Relaxed structures: C2/m NbSb2(001) on Fm-3m Au(111)

5 cells of NbSb2(001) on 13 of Au(111), with [100] along [3-41]; the film is strained by +2.1% and −0.7% in the plane and −0.4% along its normal. The learned potential PET-MAD placed the film on the substrate, for up to three pairs of terminations. DFT then relaxed up to 6 Å on each side of the interface, with the rest of the substrate held and the rest of the film rigid, and the same atoms of each slab alone.

The interface (65 Au, 20 Nb and 40 Sb atoms), relaxed in r2SCAN+rVV10:
125
Lattice="-2.9074 10.0714 0 -7.2684 -7.5535 0 0 0 38.4" pbc="T T F"
Au -7.267 -5.878 7.018
Au -5.813 -3.36 7.018
Au -7.267 -0.842 7.018
Au -4.359 -0.842 7.018
Au -1.452 -0.842 7.018
Au -8.721 1.676 7.018
Au -5.813 1.676 7.018
Au -2.906 1.676 7.018
Au -7.267 4.194 7.018
Au -4.359 4.194 7.018
Au -1.452 4.194 7.018
Au -5.813 6.711 7.018
Au -2.906 6.711 7.018
Au -5.814 -5.04 9.446
Au -7.268 -2.522 9.446
Au -4.361 -2.522 9.446
Au -8.722 -0.004 9.446
Au -5.814 -0.004 9.446
Au -2.907 -0.004 9.446
Au -7.268 2.514 9.446
Au -4.361 2.514 9.446
Au -1.454 2.514 9.446
Au -5.814 5.032 9.446
Au -2.907 5.032 9.446
Au -4.361 7.549 9.446
Au -2.907 10.067 9.446
Au -7.268 -4.196 11.817
Au -4.361 -4.196 11.817
Au -8.722 -1.679 11.817
Au -5.815 -1.679 11.817
Au -2.907 -1.679 11.817
Au -7.268 0.839 11.817
Au -4.361 0.839 11.817
Au -1.454 0.839 11.817
Au -8.722 3.357 11.817
Au -5.815 3.357 11.817
Au -2.907 3.357 11.817
Au -4.361 5.875 11.817
Au -2.907 8.393 11.817
Au -7.289 -5.849 14.112
Au -5.775 -3.303 14.14
Au -7.296 -0.836 14.136
Au -8.691 1.731 14.127
Au -7.176 4.174 14.144
Au -1.415 -0.861 14.223
Au -4.301 -0.845 14.226
Au -5.798 1.652 14.234
Au -2.927 1.654 14.191
Au -1.432 4.213 14.183
Au -5.819 6.687 14.238
Au -2.952 6.7 14.155
Au -4.29 4.161 14.266
Au -5.746 -4.979 16.363
Au -8.844 0.144 16.423
Au -7.151 -7.388 16.533
Au -1.519 2.559 16.517
Au -7.183 -2.575 16.606
Au -5.995 -0.101 16.561
Au -5.738 4.838 16.647
Au -4.439 7.425 16.643
Au -4.358 -2.449 16.693
Au -2.724 -0.089 16.67
Au -4.388 2.287 16.686
Au -7.268 2.523 16.7
Au -2.722 5.104 16.675
Nb -8.149 -1.079 18.766
Nb -4.495 0.043 18.808
Nb -1.208 0.963 18.806
Nb -7.68 4.531 18.817
Nb -4.329 5.556 18.859
Sb -7.245 -3.975 19.238
Sb -6.966 1.587 19.329
Sb -3.214 8.189 19.262
Sb -3.781 -2.868 19.388
Sb -3.502 2.696 19.358
Sb -6.157 -1.225 20.886
Sb -9.338 3.303 20.884
Sb -2.657 -0.208 20.997
Sb -5.852 4.321 20.999
Sb -2.355 5.324 20.953
Nb -5.316 -4.115 21.484
Nb -8.522 0.415 21.472
Nb -5.027 1.429 21.499
Nb -1.534 2.435 21.485
Nb -4.741 6.974 21.503
Sb -7.308 -3.727 23.501
Sb -3.82 -2.72 23.501
Sb -7.018 1.812 23.501
Sb -3.529 2.819 23.501
Sb -3.238 8.359 23.501
Sb -8.116 -1.054 23.988
Sb -4.627 -0.047 23.988
Sb -1.138 0.96 23.988
Sb -7.825 4.485 23.988
Sb -4.336 5.492 23.988
Nb -6.913 -5.197 25.975
Nb -6.622 0.342 25.975
Nb -3.134 1.349 25.975
Nb -6.332 5.881 25.975
Nb -2.843 6.888 25.975
Sb -5.78 -2.536 26.555
Sb -2.292 -1.529 26.555
Sb -8.979 1.996 26.555
Sb -5.49 3.003 26.555
Sb -2.001 4.01 26.555
Sb -8.182 -0.794 28.178
Sb -4.693 0.213 28.178
Sb -1.204 1.22 28.178
Sb -7.891 4.745 28.178
Sb -4.402 5.752 28.178
Nb -7.349 -3.664 28.73
Nb -3.861 -2.657 28.73
Nb -7.059 1.875 28.73
Nb -3.57 2.882 28.73
Nb -3.279 8.421 28.73
Sb -5.888 -2.193 30.718
Sb -2.399 -1.186 30.718
Sb -9.086 2.339 30.718
Sb -5.597 3.346 30.718
Sb -2.108 4.353 30.718
Sb -7.013 -4.822 31.388
Sb -6.722 0.717 31.388
Sb -3.234 1.724 31.388
Sb -6.432 6.256 31.388
Sb -2.943 7.263 31.388

The strained slab of C2/m NbSb2(001) alone (20 Nb and 40 Sb atoms), relaxed in r2SCAN+rVV10:
60
Lattice="-2.9074 10.0714 0 -7.2684 -7.5535 0 0 0 25.6" pbc="T T F"
Sb -7.252 -3.805 6.592
Sb -3.763 -2.798 6.592
Sb -6.961 1.734 6.592
Sb -3.473 2.741 6.592
Sb -3.182 8.28 6.592
Nb -8.104 -0.863 6.674
Nb -4.615 0.144 6.674
Nb -1.127 1.151 6.674
Nb -7.813 4.676 6.674
Nb -4.325 5.683 6.674
Sb -6.107 -1.245 8.582
Sb -2.618 -0.238 8.582
Sb -9.305 3.287 8.582
Sb -5.816 4.294 8.582
Sb -2.328 5.301 8.582
Nb -5.28 -4.105 8.991
Nb -8.478 0.427 8.991
Nb -4.99 1.434 8.991
Nb -1.501 2.441 8.991
Nb -4.699 6.973 8.991
Sb -7.267 -3.723 11.062
Sb -3.779 -2.716 11.062
Sb -6.977 1.816 11.062
Sb -3.488 2.823 11.062
Sb -3.197 8.363 11.062
Sb -8.075 -1.05 11.549
Sb -4.586 -0.043 11.549
Sb -1.097 0.964 11.549
Sb -7.784 4.489 11.549
Sb -4.295 5.496 11.549
Nb -6.872 -5.193 13.536
Nb -6.581 0.346 13.536
Nb -3.092 1.353 13.536
Nb -6.291 5.885 13.536
Nb -2.802 6.892 13.536
Sb -5.739 -2.532 14.115
Sb -2.251 -1.525 14.115
Sb -8.938 2 14.115
Sb -5.449 3.007 14.115
Sb -1.96 4.014 14.115
Sb -8.141 -0.79 15.739
Sb -4.652 0.217 15.739
Sb -1.163 1.224 15.739
Sb -7.85 4.749 15.739
Sb -4.361 5.756 15.739
Nb -7.308 -3.66 16.291
Nb -3.819 -2.653 16.291
Nb -7.018 1.879 16.291
Nb -3.529 2.886 16.291
Nb -3.238 8.426 16.291
Sb -5.847 -2.189 18.279
Sb -2.358 -1.182 18.279
Sb -9.045 2.343 18.279
Sb -5.556 3.35 18.279
Sb -2.067 4.357 18.279
Sb -6.972 -4.818 18.949
Sb -6.681 0.721 18.949
Sb -3.192 1.728 18.949
Sb -6.391 6.26 18.949
Sb -2.902 7.267 18.949

The interface (65 Au, 20 Nb and 40 Sb atoms), relaxed in r2SCAN+rVV10:
125
Lattice="-2.9074 10.0714 0 -7.2684 -7.5535 0 0 0 40.32" pbc="T T F"
Au -7.267 -5.878 7.365
Au -5.813 -3.36 7.365
Au -7.267 -0.842 7.365
Au -4.359 -0.842 7.365
Au -1.452 -0.842 7.365
Au -8.721 1.676 7.365
Au -5.813 1.676 7.365
Au -2.906 1.676 7.365
Au -7.267 4.194 7.365
Au -4.359 4.194 7.365
Au -1.452 4.194 7.365
Au -5.813 6.711 7.365
Au -2.906 6.711 7.365
Au -5.814 -5.04 9.793
Au -7.268 -2.522 9.793
Au -4.361 -2.522 9.793
Au -8.722 -0.004 9.793
Au -5.814 -0.004 9.793
Au -2.907 -0.004 9.793
Au -7.268 2.514 9.793
Au -4.361 2.514 9.793
Au -1.454 2.514 9.793
Au -5.814 5.032 9.793
Au -2.907 5.032 9.793
Au -4.361 7.549 9.793
Au -2.907 10.067 9.793
Au -7.268 -4.196 12.164
Au -4.361 -4.196 12.164
Au -8.722 -1.679 12.164
Au -5.815 -1.679 12.164
Au -2.907 -1.679 12.164
Au -7.268 0.839 12.164
Au -4.361 0.839 12.164
Au -1.454 0.839 12.164
Au -8.722 3.357 12.164
Au -5.815 3.357 12.164
Au -2.907 3.357 12.164
Au -4.361 5.875 12.164
Au -2.907 8.393 12.164
Au -7.245 -5.93 14.511
Au -5.769 -3.398 14.532
Au -7.24 -0.904 14.513
Au -1.428 -0.865 14.518
Au -5.819 1.623 14.52
Au -2.924 1.63 14.472
Au -8.696 1.652 14.535
Au -4.357 4.182 14.531
Au -1.426 4.162 14.529
Au -2.925 6.679 14.515
Au -4.353 -0.897 14.578
Au -7.229 4.153 14.557
Au -5.821 6.694 14.563
Au -8.598 -0.173 16.786
Au -1.412 2.321 16.797
Au -4.406 2.43 16.837
Au -5.733 -5.159 16.851
Au -7.231 -2.615 16.934
Au -2.875 -0.038 16.942
Au -2.888 5.061 16.908
Au -4.396 7.573 16.919
Au -5.75 -0.111 16.957
Au -10.135 2.454 16.97
Au -7.261 2.521 17
Au -5.74 4.978 16.989
Au -4.366 -2.483 17.126
Sb -2.77 3.215 18.918
Sb -2.39 8.27 19.02
Sb -6.389 -4.045 19.149
Sb -6.059 1.345 19.192
Sb -5.723 6.621 19.237
Nb -4.366 8.495 20.945
Nb -8.401 -3.521 21.007
Nb -4.892 -2.564 20.956
Nb -8.114 2 20.98
Nb -4.654 3.001 20.983
Sb -3.782 0.09 21.444
Sb -7.281 -0.908 21.492
Sb -0.33 1.106 21.467
Sb -7.015 4.612 21.513
Sb -3.498 5.658 21.509
Sb -6.454 -3.739 23.127
Sb -2.986 -2.745 23.122
Sb -6.195 1.792 23.137
Sb -2.696 2.794 23.114
Sb -2.416 8.335 23.1
Nb -8.822 -2.099 23.695
Nb -5.349 -1.075 23.675
Nb -1.863 -0.088 23.681
Nb -8.563 3.442 23.689
Nb -5.064 4.447 23.682
Sb -7.634 -6.234 25.679
Sb -7.343 -0.695 25.679
Sb -3.855 0.312 25.679
Sb -7.053 4.845 25.679
Sb -3.564 5.852 25.679
Sb -4.953 -2.554 26.165
Sb -8.151 1.978 26.165
Sb -4.662 2.985 26.165
Sb -1.173 3.992 26.165
Sb -4.371 8.524 26.165
Nb -6.944 -2.171 28.174
Nb -3.455 -1.164 28.174
Nb -6.653 3.368 28.174
Nb -3.164 4.375 28.174
Nb -2.873 9.914 28.174
Sb -6.12 -5.031 28.625
Sb -5.829 0.508 28.625
Sb -2.34 1.516 28.625
Sb -5.538 6.048 28.625
Sb -2.05 7.055 28.625
Sb -4.996 -2.375 30.389
Sb -1.507 -1.368 30.389
Sb -8.194 2.157 30.389
Sb -4.705 3.164 30.389
Sb -1.216 4.171 30.389
Nb -7.392 -0.622 30.731
Nb -3.903 0.385 30.731
Nb -0.414 1.392 30.731
Nb -7.101 4.917 30.731
Nb -3.612 5.924 30.731
Sb -5.829 -6.042 32.788
Sb -5.539 -0.503 32.788
Sb -2.05 0.504 32.788
Sb -5.248 5.036 32.788
Sb -1.759 6.043 32.788

The strained slab of C2/m NbSb2(001) alone (20 Nb and 40 Sb atoms), relaxed in r2SCAN+rVV10:
60
Lattice="-2.9074 10.0714 0 -7.2684 -7.5535 0 0 0 26.88" pbc="T T F"
Sb -6.597 -2.8 6.578
Sb -3.181 3.685 6.583
Sb -2.668 9.225 6.601
Sb -6.027 1.02 6.708
Sb -5.634 6.592 6.695
Nb -4.725 -2.893 8.543
Nb -7.969 1.701 8.549
Nb -1.115 3.78 8.52
Nb -4.365 8.204 8.54
Nb -4.673 2.583 8.57
Sb -0.288 0.93 8.918
Sb -7.218 -1.123 8.97
Sb -3.745 -0.209 9.004
Sb -6.929 4.328 8.999
Sb -3.503 5.414 8.973
Sb -6.389 -4.042 10.635
Sb -2.644 2.49 10.642
Sb -2.342 8.039 10.622
Sb -2.912 -3.011 10.76
Sb -6.148 1.511 10.777
Nb -1.496 5.117 11.128
Nb -5.278 -1.38 11.177
Nb -1.791 -0.375 11.166
Nb -8.497 3.154 11.161
Nb -5.013 4.149 11.169
Sb -7.282 -0.982 13.176
Sb -3.793 0.025 13.176
Sb -0.305 1.032 13.176
Sb -6.991 4.557 13.176
Sb -3.503 5.564 13.176
Sb -4.891 -2.841 13.662
Sb -8.09 1.691 13.662
Sb -4.601 2.698 13.662
Sb -1.112 3.705 13.662
Sb -4.31 8.237 13.662
Nb -6.883 -2.459 15.671
Nb -3.394 -1.452 15.671
Nb -6.592 3.081 15.671
Nb -3.103 4.088 15.671
Nb -2.812 9.627 15.671
Sb -6.059 -5.318 16.123
Sb -5.768 0.221 16.123
Sb -2.279 1.228 16.123
Sb -5.477 5.76 16.123
Sb -1.988 6.768 16.123
Sb -4.934 -2.663 17.887
Sb -8.132 1.87 17.887
Sb -4.644 2.877 17.887
Sb -1.155 3.884 17.887
Sb -4.353 8.416 17.887
Nb -7.331 -0.91 18.228
Nb -3.842 0.097 18.228
Nb -0.353 1.105 18.228
Nb -7.04 4.63 18.228
Nb -3.551 5.637 18.228
Sb -5.477 -0.79 20.285
Sb -1.988 0.217 20.285
Sb -8.675 3.742 20.285
Sb -5.186 4.749 20.285
Sb -1.698 5.756 20.285

The interface (65 Au, 20 Nb and 40 Sb atoms), relaxed in r2SCAN+rVV10:
125
Lattice="-2.9074 10.0714 0 -7.2684 -7.5535 0 0 0 38.4" pbc="T T F"
Au -7.267 -5.878 7.161
Au -5.813 -3.36 7.161
Au -7.267 -0.842 7.161
Au -4.359 -0.842 7.161
Au -1.452 -0.842 7.161
Au -8.721 1.676 7.161
Au -5.813 1.676 7.161
Au -2.906 1.676 7.161
Au -7.267 4.194 7.161
Au -4.359 4.194 7.161
Au -1.452 4.194 7.161
Au -5.813 6.711 7.161
Au -2.906 6.711 7.161
Au -5.814 -5.04 9.589
Au -7.268 -2.522 9.589
Au -4.361 -2.522 9.589
Au -8.722 -0.004 9.589
Au -5.814 -0.004 9.589
Au -2.907 -0.004 9.589
Au -7.268 2.514 9.589
Au -4.361 2.514 9.589
Au -1.454 2.514 9.589
Au -5.814 5.032 9.589
Au -2.907 5.032 9.589
Au -4.361 7.549 9.589
Au -2.907 10.067 9.589
Au -7.268 -4.196 11.96
Au -4.361 -4.196 11.96
Au -8.722 -1.679 11.96
Au -5.815 -1.679 11.96
Au -2.907 -1.679 11.96
Au -7.268 0.839 11.96
Au -4.361 0.839 11.96
Au -1.454 0.839 11.96
Au -8.722 3.357 11.96
Au -5.815 3.357 11.96
Au -2.907 3.357 11.96
Au -4.361 5.875 11.96
Au -2.907 8.393 11.96
Au -7.271 -5.93 14.275
Au -5.823 -3.344 14.287
Au -1.427 -0.886 14.338
Au -4.382 -0.822 14.262
Au -5.825 1.732 14.339
Au -2.922 1.714 14.288
Au -7.248 4.197 14.318
Au -1.433 4.226 14.324
Au -5.78 6.693 14.31
Au -7.296 -0.825 14.352
Au -8.737 1.667 14.363
Au -4.377 4.214 14.388
Au -2.897 6.722 14.365
Au -5.867 -5.027 16.577
Au -4.379 -2.548 16.582
Au -2.942 0.008 16.568
Au -5.845 0.09 16.599
Au -1.454 2.483 16.578
Au -7.372 2.507 16.736
Au -2.811 4.994 16.672
Au -7.171 -2.462 16.831
Au -8.739 -0.014 16.808
Au -4.328 2.552 16.793
Au -5.921 4.952 16.848
Au -4.431 7.427 16.829
Au -0.168 -0.135 16.877
Sb -7.998 -4.937 19.128
Sb -3.522 -1.956 19.091
Sb -8.609 3.1 19.148
Sb -3.572 5.648 19.147
Sb -5.587 0.267 19.235
Sb -8.797 -0.041 19.603
Sb -3.909 2.51 19.574
Sb -6.529 4.96 19.608
Sb -6.447 -2.662 19.668
Sb -1.345 -0.258 19.686
Nb -4.335 -3.2 21.553
Nb -6.932 -0.692 21.59
Nb -9.524 1.819 21.593
Nb -1.977 1.806 21.558
Nb -4.602 4.372 21.56
Sb -1.738 4.693 22.14
Sb -6.392 -5.372 22.181
Sb -4.057 -0.339 22.177
Sb -6.67 2.197 22.154
Sb -4.363 7.234 22.171
Sb -6.099 -2.452 23.778
Sb -8.712 0.066 23.777
Sb -1.153 0.072 23.783
Sb -3.77 2.6 23.758
Sb -6.388 5.113 23.759
Nb -3.24 -2.098 24.344
Nb -5.856 0.42 24.344
Nb -8.473 2.938 24.344
Nb -0.914 2.938 24.344
Nb -3.53 5.456 24.344
Sb -6.243 -5.202 26.335
Sb -3.917 -0.166 26.335
Sb -6.534 2.352 26.335
Sb -1.592 4.869 26.335
Sb -4.208 7.387 26.335
Sb -4.283 -3.214 26.821
Sb -6.899 -0.696 26.821
Sb -9.516 1.822 26.821
Sb -1.957 1.822 26.821
Sb -4.574 4.339 26.821
Nb -7.29 -6.326 28.858
Nb -4.964 -1.29 28.858
Nb -7.581 1.228 28.858
Nb -2.638 3.746 28.858
Nb -5.255 6.263 28.858
Sb -7.006 -3.411 29.289
Sb -2.063 -0.894 29.289
Sb -4.68 1.624 29.289
Sb -7.297 4.142 29.289
Sb -2.354 6.66 29.289
Nb -6.277 -5.271 31.231
Sb -4.172 -3.09 31.19
Sb -6.788 -0.572 31.19
Nb -3.951 -0.236 31.231
Sb -9.405 1.945 31.19
Sb -1.846 1.945 31.19
Nb -6.568 2.282 31.231
Sb -4.463 4.463 31.19
Nb -1.626 4.8 31.231
Nb -4.242 7.318 31.231

The strained slab of C2/m NbSb2(001) alone (20 Nb and 40 Sb atoms), relaxed in r2SCAN+rVV10:
60
Lattice="-2.9074 10.0714 0 -7.2684 -7.5535 0 0 0 25.6" pbc="T T F"
Sb -3.507 -2.359 6.661
Sb -6.124 0.159 6.661
Sb -8.741 2.676 6.661
Sb -1.182 2.677 6.661
Sb -3.798 5.194 6.661
Sb -6.33 -2.666 7.399
Sb -8.946 -0.149 7.399
Sb -1.387 -0.149 7.399
Sb -4.004 2.369 7.399
Sb -6.62 4.887 7.399
Nb -4.298 -3.172 9.319
Nb -6.914 -0.654 9.319
Nb -9.531 1.863 9.319
Nb -1.972 1.863 9.319
Nb -4.588 4.381 9.319
Sb -6.372 -5.334 9.86
Sb -4.046 -0.299 9.86
Sb -6.663 2.219 9.86
Sb -1.72 4.737 9.86
Sb -4.337 7.255 9.86
Sb -6.078 -2.409 11.51
Sb -8.694 0.109 11.51
Sb -1.135 0.109 11.51
Sb -3.752 2.627 11.51
Sb -6.369 5.145 11.51
Nb -3.216 -2.057 12.059
Nb -5.833 0.461 12.059
Nb -8.45 2.979 12.059
Nb -0.891 2.979 12.059
Nb -3.507 5.497 12.059
Sb -6.22 -5.161 14.05
Sb -3.894 -0.126 14.05
Sb -6.511 2.392 14.05
Sb -1.568 4.91 14.05
Sb -4.185 7.428 14.05
Sb -4.26 -3.173 14.536
Sb -6.876 -0.656 14.536
Sb -9.493 1.862 14.536
Sb -1.934 1.862 14.536
Sb -4.55 4.38 14.536
Nb -7.267 -6.285 16.573
Nb -4.941 -1.249 16.573
Nb -7.557 1.269 16.573
Nb -2.615 3.786 16.573
Nb -5.231 6.304 16.573
Sb -6.982 -3.371 17.004
Sb -2.04 -0.853 17.004
Sb -4.657 1.665 17.004
Sb -7.273 4.183 17.004
Sb -2.331 6.701 17.004
Nb -6.254 -5.231 18.947
Sb -4.148 -3.049 18.905
Sb -6.765 -0.532 18.905
Nb -3.928 -0.195 18.947
Sb -9.382 1.986 18.905
Sb -1.822 1.986 18.905
Nb -6.545 2.323 18.947
Sb -4.439 4.504 18.905
Nb -1.602 4.841 18.947
Nb -4.219 7.359 18.947
